Relaxed structures from a DFT study of interstitial Ge at the 30° Shockley partial in Ge (Fd-3m)

They can include metastable forms and reference structures, such as a clean host or a free molecule. Learned potentials proposed many of the starting structures, and made any amorphous part.

The defect in the perfect supercell (Ge577), relaxed in r2SCAN:
577
Lattice="20.8635 -19.6703 0 20.8635 19.6703 0 0 0 16.0607" pbc="T T T"
Ge 20.863 -17.21 0
Ge 23.181 -16.393 0.001
Ge 16.227 -13.928 -0.001
Ge 23.18 -13.935 0.002
Ge 18.546 -13.112 0
Ge 25.498 -13.117 0.003
Ge 18.545 -10.654 0
Ge 25.492 -10.657 0.005
Ge 11.591 -10.649 -0.001
Ge 13.909 -9.832 -0.001
Ge 20.863 -9.837 0.001
Ge 27.809 -9.843 0.007
Ge 13.909 -7.375 0
Ge 20.86 -7.379 0.001
Ge 27.808 -7.38 -0.001
Ge 9.272 -6.555 -0.001
Ge 16.227 -6.558 0
Ge 23.175 -6.558 0.002
Ge 30.121 -6.535 0.041
Ge 9.272 -4.098 0.001
Ge 16.229 -4.101 0.001
Ge 23.183 -4.099 0
Ge 37.095 -4.094 0.002
Ge 4.634 -3.278 0
Ge 11.591 -3.281 0.001
Ge 18.547 -3.284 0.001
Ge 32.448 -3.244 0.014
Ge 4.634 -0.821 0.001
Ge 11.591 -0.824 0.002
Ge 18.549 -0.828 0.002
Ge -0.002 0.001 -0.001
Ge 6.953 -0.004 0.002
Ge 13.91 -0.007 0.002
Ge 20.865 -0.004 0.001
Ge 13.912 2.45 0.004
Ge 6.953 2.453 0.003
Ge 20.866 2.454 0.003
Ge 27.817 2.467 -0.001
Ge 9.273 3.268 0.005
Ge 16.234 3.258 0.008
Ge 23.183 3.278 0
Ge 30.131 3.298 0.001
Ge 37.091 3.285 -0.001
Ge 9.272 5.725 0.005
Ge 16.238 5.711 0.016
Ge 23.183 5.736 0.002
Ge 30.133 5.753 0
Ge 11.597 6.532 0.016
Ge 18.55 6.547 0.008
Ge 25.5 6.56 0
Ge 32.453 6.565 -0.001
Ge 11.631 8.987 0.037
Ge 18.554 9.006 0.013
Ge 25.501 9.018 0.001
Ge 20.869 9.832 0.006
Ge 27.817 9.841 -0.001
Ge 20.869 12.291 0.005
Ge 27.818 12.298 0
Ge 16.259 13.117 0.019
Ge 23.184 13.114 0.002
Ge 23.18 15.572 0
Ge 18.549 16.395 0.003
Ge 13.986 9.766 0.135
Ge 13.98 12.245 0.102
Ge 19.703 -16.391 2.007
Ge 19.703 -13.933 2.008
Ge 26.659 -13.937 2.01
Ge 15.067 -13.109 2.007
Ge 22.021 -13.115 2.009
Ge 15.068 -10.652 2.007
Ge 22.019 -10.657 2.01
Ge 28.976 -10.661 2.011
Ge 10.431 -9.83 2.007
Ge 17.386 -9.835 2.007
Ge 24.335 -9.837 2.012
Ge 10.431 -7.373 2.007
Ge 17.384 -7.378 2.008
Ge 24.335 -7.378 2.008
Ge 31.306 -7.39 2.017
Ge 12.749 -6.556 2.007
Ge 19.702 -6.561 2.008
Ge 26.653 -6.557 2.007
Ge 33.617 -6.553 2.022
Ge 5.794 -4.096 2.008
Ge 12.75 -4.099 2.009
Ge 19.706 -4.104 2.007
Ge 26.66 -4.097 2.004
Ge 33.613 -4.093 2.005
Ge 8.113 -3.279 2.009
Ge 15.069 -3.283 2.008
Ge 22.023 -3.28 2.007
Ge 28.976 -3.271 2.005
Ge 35.932 -3.275 2.007
Ge 1.158 -0.82 2.007
Ge 8.113 -0.822 2.01
Ge 15.07 -0.826 2.01
Ge 22.024 -0.822 2.008
Ge 28.975 -0.811 2.004
Ge 35.93 -0.816 2.003
Ge 3.476 -0.001 2.008
Ge 10.432 -0.007 2.011
Ge 17.39 -0.013 2.011
Ge 24.341 0.001 2.006
Ge 31.289 0.022 2.003
Ge 38.248 0.002 2.006
Ge 10.433 2.449 2.013
Ge 17.393 2.442 2.016
Ge 3.477 2.457 2.009
Ge 24.342 2.459 2.007
Ge 31.291 2.478 2.007
Ge 38.248 2.461 2.006
Ge 5.795 3.276 2.01
Ge 12.754 3.26 2.017
Ge 19.707 3.271 2.011
Ge 26.657 3.284 2.006
Ge 33.612 3.287 2.005
Ge 12.759 5.713 2.023
Ge 19.71 5.729 2.015
Ge 26.659 5.742 2.007
Ge 33.612 5.744 2.006
Ge 15.093 6.484 2.05
Ge 8.114 6.551 2.011
Ge 22.026 6.555 2.011
Ge 28.974 6.569 2.007
Ge 22.028 9.013 2.013
Ge 28.976 9.025 2.007
Ge 10.435 9.818 2.016
Ge 17.408 9.819 2.031
Ge 24.343 9.837 2.009
Ge 17.406 12.283 2.023
Ge 24.344 12.295 2.009
Ge 19.719 13.108 2.018
Ge 26.66 13.118 2.007
Ge 19.707 15.569 2.01
Ge 22.023 16.391 2.009
Ge 15.124 8.92 2.1
Ge 20.863 -17.212 4.015
Ge 23.181 -16.392 4.016
Ge 16.226 -13.931 4.014
Ge 23.182 -13.934 4.016
Ge 18.544 -13.113 4.015
Ge 25.5 -13.115 4.017
Ge 18.543 -10.655 4.015
Ge 25.5 -10.656 4.017
Ge 11.59 -10.649 4.014
Ge 13.908 -9.833 4.014
Ge 20.86 -9.837 4.016
Ge 27.819 -9.838 4.018
Ge 13.907 -7.376 4.015
Ge 20.861 -7.379 4.015
Ge 27.818 -7.378 4.011
Ge 9.273 -6.554 4.015
Ge 16.224 -6.559 4.014
Ge 23.178 -6.558 4.015
Ge 30.137 -6.556 4.012
Ge 9.272 -4.097 4.016
Ge 16.228 -4.102 4.016
Ge 23.182 -4.099 4.014
Ge 30.137 -4.096 4.01
Ge 37.092 -4.1 4.013
Ge 4.637 -3.276 4.016
Ge 11.591 -3.281 4.017
Ge 18.547 -3.287 4.015
Ge 25.5 -3.277 4.012
Ge 32.453 -3.271 4.011
Ge 4.636 -0.819 4.016
Ge 11.592 -0.825 4.018
Ge 18.55 -0.832 4.017
Ge 25.499 -0.818 4.013
Ge 32.451 -0.81 4.005
Ge 39.407 -0.819 4.013
Ge -0.001 0 4.015
Ge 6.954 -0.001 4.017
Ge 13.912 -0.011 4.02
Ge 20.865 -0.004 4.015
Ge 27.815 0.006 4.011
Ge 34.77 0.005 4.011
Ge 13.915 2.444 4.024
Ge 6.956 2.457 4.017
Ge 20.867 2.453 4.018
Ge 27.817 2.465 4.013
Ge 34.771 2.464 4.012
Ge 16.241 3.241 4.035
Ge 9.274 3.274 4.019
Ge 23.182 3.278 4.015
Ge 30.131 3.295 4.011
Ge 37.089 3.281 4.013
Ge 9.276 5.733 4.019
Ge 16.25 5.689 4.048
Ge 23.185 5.736 4.017
Ge 30.133 5.751 4.013
Ge 11.596 6.547 4.023
Ge 18.555 6.546 4.026
Ge 25.5 6.562 4.014
Ge 32.453 6.564 4.013
Ge 11.599 9.007 4.025
Ge 18.566 9.006 4.033
Ge 25.503 9.02 4.015
Ge 13.92 9.819 4.04
Ge 20.879 9.832 4.026
Ge 27.817 9.846 4.013
Ge 13.917 12.283 4.012
Ge 20.879 12.291 4.022
Ge 27.818 12.301 4.015
Ge 16.233 13.111 4.019
Ge 23.191 13.115 4.019
Ge 23.184 15.573 4.017
Ge 18.546 16.392 4.015
Ge 19.703 -16.391 6.022
Ge 19.704 -13.933 6.022
Ge 26.66 -13.934 6.025
Ge 15.067 -13.11 6.021
Ge 22.022 -13.115 6.023
Ge 15.066 -10.653 6.022
Ge 22.022 -10.657 6.022
Ge 28.98 -10.657 6.027
Ge 10.431 -9.829 6.021
Ge 17.384 -9.835 6.022
Ge 24.339 -9.836 6.023
Ge 10.431 -7.373 6.023
Ge 17.382 -7.378 6.021
Ge 24.338 -7.378 6.02
Ge 31.297 -7.378 6.018
Ge 12.749 -6.556 6.023
Ge 19.698 -6.56 6.02
Ge 26.655 -6.556 6.016
Ge 33.616 -6.559 6.002
Ge 5.796 -4.095 6.024
Ge 12.75 -4.1 6.024
Ge 19.705 -4.104 6.023
Ge 26.659 -4.097 6.018
Ge 33.613 -4.096 6.016
Ge 8.114 -3.277 6.024
Ge 15.069 -3.285 6.024
Ge 22.022 -3.28 6.021
Ge 28.976 -3.275 6.017
Ge 35.931 -3.276 6.019
Ge 1.159 -0.819 6.022
Ge 8.114 -0.82 6.024
Ge 15.072 -0.829 6.027
Ge 22.023 -0.822 6.022
Ge 28.975 -0.815 6.016
Ge 35.929 -0.817 6.019
Ge 3.477 0.001 6.023
Ge 10.433 -0.003 6.025
Ge 17.395 -0.024 6.029
Ge 24.338 0.002 6.019
Ge 31.289 0.016 6.008
Ge 38.248 0.002 6.02
Ge 17.401 2.427 6.035
Ge 3.478 2.459 6.023
Ge 10.434 2.455 6.027
Ge 24.341 2.46 6.022
Ge 31.291 2.474 6.014
Ge 38.248 2.461 6.021
Ge 5.796 3.278 6.024
Ge 12.754 3.27 6.028
Ge 19.71 3.27 6.028
Ge 26.655 3.287 6.018
Ge 33.611 3.287 6.018
Ge 12.756 5.727 6.03
Ge 19.714 5.729 6.031
Ge 26.658 5.745 6.021
Ge 33.612 5.744 6.02
Ge 15.076 6.541 6.033
Ge 8.116 6.554 6.026
Ge 22.029 6.553 6.027
Ge 28.971 6.576 6.015
Ge 15.076 9.002 6.043
Ge 22.037 9.012 6.03
Ge 28.974 9.03 6.019
Ge 10.436 9.832 6.028
Ge 17.392 9.83 6.031
Ge 24.349 9.837 6.026
Ge 17.398 12.29 6.024
Ge 24.348 12.295 6.026
Ge 19.713 13.113 6.023
Ge 26.663 13.118 6.025
Ge 19.706 15.572 6.023
Ge 22.023 16.393 6.023
Ge 20.863 -17.211 8.029
Ge 23.181 -16.392 8.03
Ge 16.226 -13.929 8.028
Ge 23.182 -13.934 8.03
Ge 18.544 -13.112 8.029
Ge 25.5 -13.115 8.032
Ge 18.544 -10.655 8.029
Ge 25.498 -10.656 8.03
Ge 11.591 -10.647 8.029
Ge 13.909 -9.831 8.029
Ge 20.861 -9.837 8.029
Ge 27.816 -9.836 8.032
Ge 13.909 -7.375 8.03
Ge 20.855 -7.379 8.025
Ge 27.81 -7.376 8.025
Ge 9.274 -6.554 8.031
Ge 16.227 -6.559 8.031
Ge 23.168 -6.557 8.021
Ge 30.128 -6.556 8.018
Ge 9.273 -4.097 8.031
Ge 16.229 -4.102 8.032
Ge 23.18 -4.099 8.027
Ge 30.135 -4.092 8.025
Ge 37.091 -4.096 8.026
Ge 4.636 -3.276 8.031
Ge 11.591 -3.281 8.031
Ge 18.549 -3.288 8.034
Ge 25.497 -3.275 8.024
Ge 32.45 -3.256 8.015
Ge 4.636 -0.819 8.031
Ge 11.592 -0.823 8.032
Ge 18.552 -0.833 8.037
Ge 25.497 -0.816 8.025
Ge 32.447 -0.797 8.014
Ge 39.408 -0.817 8.028
Ge -0.001 0.001 8.029
Ge 6.955 0 8.031
Ge 13.911 -0.008 8.033
Ge 20.866 -0.005 8.032
Ge 27.811 0.013 8.018
Ge 34.77 0.01 8.024
Ge 13.914 2.448 8.034
Ge 6.955 2.458 8.032
Ge 20.868 2.453 8.035
Ge 27.815 2.471 8.023
Ge 34.771 2.468 8.025
Ge 9.274 3.276 8.034
Ge 16.236 3.256 8.032
Ge 23.184 3.277 8.032
Ge 30.125 3.313 8.01
Ge 37.09 3.284 8.027
Ge 9.275 5.735 8.035
Ge 16.241 5.71 8.03
Ge 23.186 5.735 8.034
Ge 30.13 5.763 8.019
Ge 11.595 6.551 8.036
Ge 18.551 6.55 8.035
Ge 25.501 6.561 8.031
Ge 32.453 6.567 8.026
Ge 11.6 9.01 8.033
Ge 18.558 9.011 8.034
Ge 25.504 9.018 8.033
Ge 13.92 9.828 8.043
Ge 20.873 9.833 8.032
Ge 27.819 9.842 8.031
Ge 13.921 12.291 7.992
Ge 20.871 12.292 8.031
Ge 27.819 12.299 8.032
Ge 16.235 13.114 8.025
Ge 23.186 13.115 8.031
Ge 23.182 15.573 8.031
Ge 18.545 16.394 8.03
Ge 19.705 -16.389 10.037
Ge 19.704 -13.931 10.037
Ge 26.658 -13.936 10.04
Ge 15.069 -13.106 10.035
Ge 22.021 -13.114 10.037
Ge 22.02 -10.657 10.037
Ge 28.969 -10.658 10.043
Ge 15.069 -10.649 10.037
Ge 10.432 -9.83 10.038
Ge 17.387 -9.834 10.037
Ge 24.336 -9.837 10.036
Ge 10.432 -7.373 10.039
Ge 17.387 -7.377 10.038
Ge 24.319 -7.378 10.027
Ge 31.284 -7.384 10.022
Ge 12.75 -6.556 10.038
Ge 19.705 -6.561 10.038
Ge 26.628 -6.554 10.018
Ge 33.594 -6.517 9.97
Ge 5.794 -4.096 10.039
Ge 12.751 -4.099 10.039
Ge 19.708 -4.105 10.04
Ge 26.654 -4.094 10.031
Ge 33.596 -4.041 10.039
Ge 8.113 -3.279 10.039
Ge 15.069 -3.282 10.039
Ge 22.024 -3.281 10.037
Ge 28.969 -3.257 10.025
Ge 35.927 -3.264 10.026
Ge 1.158 -0.819 10.037
Ge 8.113 -0.822 10.039
Ge 15.071 -0.825 10.041
Ge 22.026 -0.823 10.039
Ge 28.97 -0.798 10.024
Ge 35.93 -0.805 10.034
Ge 3.476 0 10.038
Ge 10.432 -0.005 10.04
Ge 17.39 -0.01 10.041
Ge 24.342 0.001 10.036
Ge 38.25 0.007 10.035
Ge 31.271 0.068 9.993
Ge 17.392 2.447 10.044
Ge 3.476 2.458 10.038
Ge 10.433 2.452 10.04
Ge 24.343 2.459 10.038
Ge 31.282 2.51 10.013
Ge 38.25 2.465 10.035
Ge 5.795 3.276 10.039
Ge 12.753 3.267 10.041
Ge 19.708 3.273 10.041
Ge 26.659 3.285 10.035
Ge 33.613 3.295 10.031
Ge 12.756 5.723 10.04
Ge 19.709 5.731 10.043
Ge 26.66 5.742 10.038
Ge 33.614 5.75 10.034
Ge 15.082 6.521 10.033
Ge 8.113 6.553 10.042
Ge 22.025 6.555 10.041
Ge 28.976 6.567 10.036
Ge 15.095 8.972 10.027
Ge 22.026 9.014 10.042
Ge 28.977 9.024 10.038
Ge 10.426 9.825 10.033
Ge 17.397 9.827 10.04
Ge 24.342 9.837 10.04
Ge 17.395 12.289 10.034
Ge 24.342 12.295 10.04
Ge 19.712 13.113 10.037
Ge 26.659 13.117 10.039
Ge 19.703 15.573 10.038
Ge 22.021 16.393 10.038
Ge 14.003 12.227 11.886
Ge 20.862 -17.21 12.045
Ge 23.18 -16.394 12.046
Ge 16.231 -13.92 12.043
Ge 23.179 -13.936 12.045
Ge 18.549 -13.107 12.045
Ge 25.496 -13.119 12.046
Ge 18.547 -10.651 12.045
Ge 25.493 -10.661 12.044
Ge 11.591 -10.649 12.045
Ge 13.91 -9.832 12.045
Ge 20.865 -9.835 12.046
Ge 27.806 -9.839 12.05
Ge 13.909 -7.375 12.046
Ge 20.864 -7.378 12.046
Ge 27.767 -7.378 12.026
Ge 9.272 -6.554 12.046
Ge 16.227 -6.558 12.046
Ge 23.18 -6.557 12.045
Ge 30.078 -6.52 11.993
Ge 9.272 -4.097 12.046
Ge 16.229 -4.101 12.047
Ge 23.183 -4.099 12.045
Ge 37.088 -4.076 12.04
Ge 30.148 -4.044 12.03
Ge 4.634 -3.278 12.046
Ge 11.591 -3.28 12.046
Ge 18.548 -3.284 12.046
Ge 25.499 -3.276 12.042
Ge 32.449 -3.112 12.034
Ge 4.634 -0.821 12.046
Ge 11.592 -0.823 12.047
Ge 18.549 -0.827 12.048
Ge 25.502 -0.817 12.043
Ge 39.409 -0.813 12.043
Ge 32.429 -0.688 11.999
Ge 0 0.002 12.044
Ge 6.952 -0.004 12.046
Ge 13.911 -0.006 12.048
Ge 20.866 -0.004 12.046
Ge 27.817 0.01 12.04
Ge 34.775 0.034 12.037
Ge 6.952 2.453 12.047
Ge 20.867 2.455 12.048
Ge 27.817 2.468 12.043
Ge 34.779 2.485 12.041
Ge 9.271 3.268 12.048
Ge 23.183 3.278 12.046
Ge 30.133 3.295 12.04
Ge 37.097 3.295 12.043
Ge 9.268 5.724 12.049
Ge 23.184 5.736 12.048
Ge 30.134 5.751 12.044
Ge 11.589 6.537 12.046
Ge 25.5 6.56 12.046
Ge 32.454 6.565 12.043
Ge 11.583 8.994 12.039
Ge 25.501 9.018 12.047
Ge 20.866 9.833 12.05
Ge 27.817 9.841 12.046
Ge 20.865 12.291 12.048
Ge 27.818 12.298 12.046
Ge 23.182 13.113 12.047
Ge 23.18 15.572 12.046
Ge 18.546 16.398 12.046
Ge 13.912 2.451 12.05
Ge 16.232 3.265 12.051
Ge 16.233 5.721 12.053
Ge 18.549 6.549 12.05
Ge 18.551 9.008 12.051
Ge 13.933 9.751 12.057
Ge 16.275 13.137 12.058
Ge 32.924 -5.962 12.858
Ge 31.107 -7.448 14.049
Ge 26.657 -4.096 14.049
Ge 28.97 -3.264 14.041
Ge 28.977 -0.805 14.049
Ge 35.937 -0.792 14.046
Ge 31.288 0.036 14.048
Ge 38.254 0.018 14.049
Ge 19.708 -16.384 14.053
Ge 26.643 -13.955 14.056
Ge 19.707 -13.928 14.053
Ge 15.069 -13.107 14.052
Ge 22.024 -13.112 14.054
Ge 15.069 -10.65 14.053
Ge 22.023 -10.655 14.054
Ge 28.939 -10.698 14.062
Ge 10.431 -9.831 14.052
Ge 17.387 -9.834 14.053
Ge 24.34 -9.836 14.054
Ge 10.432 -7.373 14.053
Ge 17.386 -7.377 14.053
Ge 24.334 -7.378 14.056
Ge 12.75 -6.556 14.053
Ge 19.704 -6.559 14.053
Ge 26.648 -6.555 14.051
Ge 5.794 -4.097 14.054
Ge 12.75 -4.099 14.054
Ge 19.707 -4.102 14.054
Ge 33.617 -3.955 14.053
Ge 8.112 -3.279 14.054
Ge 15.069 -3.282 14.054
Ge 22.024 -3.28 14.053
Ge 35.953 -3.246 14.056
Ge 1.155 -0.823 14.053
Ge 8.113 -0.822 14.054
Ge 15.07 -0.825 14.056
Ge 22.025 -0.822 14.054
Ge 3.472 -0.006 14.054
Ge 10.432 -0.005 14.055
Ge 17.39 -0.01 14.056
Ge 24.342 0.001 14.051
Ge 3.47 2.45 14.054
Ge 17.392 2.446 14.058
Ge 10.433 2.452 14.057
Ge 24.342 2.459 14.053
Ge 31.289 2.487 14.055
Ge 38.255 2.474 14.051
Ge 5.786 3.262 14.056
Ge 12.752 3.271 14.057
Ge 19.707 3.273 14.056
Ge 26.658 3.284 14.051
Ge 33.613 3.291 14.051
Ge 12.753 5.728 14.06
Ge 19.708 5.731 14.058
Ge 26.659 5.742 14.053
Ge 33.614 5.747 14.052
Ge 8.095 6.522 14.058
Ge 15.079 6.531 14.069
Ge 22.024 6.555 14.056
Ge 28.975 6.567 14.052
Ge 15.081 8.985 14.112
Ge 22.025 9.013 14.057
Ge 28.976 9.023 14.053
Ge 10.415 9.748 14.078
Ge 17.393 9.818 14.063
Ge 24.342 9.836 14.055
Ge 12.796 11.606 14.131
Ge 17.398 12.279 14.07
Ge 24.342 12.294 14.054
Ge 19.709 13.111 14.058
Ge 26.658 13.116 14.053
Ge 19.701 15.57 14.054
Ge 22.019 16.39 14.053
Ge 30.134 -4.076 16.053
Ge 25.5 -3.277 16.058
Ge 25.501 -0.818 16.059
Ge 32.447 -0.791 16.058
Ge 39.407 -0.815 16.058
Ge 27.817 0.008 16.058
Ge 34.771 0.011 16.057
Ge 34.772 2.468 16.058
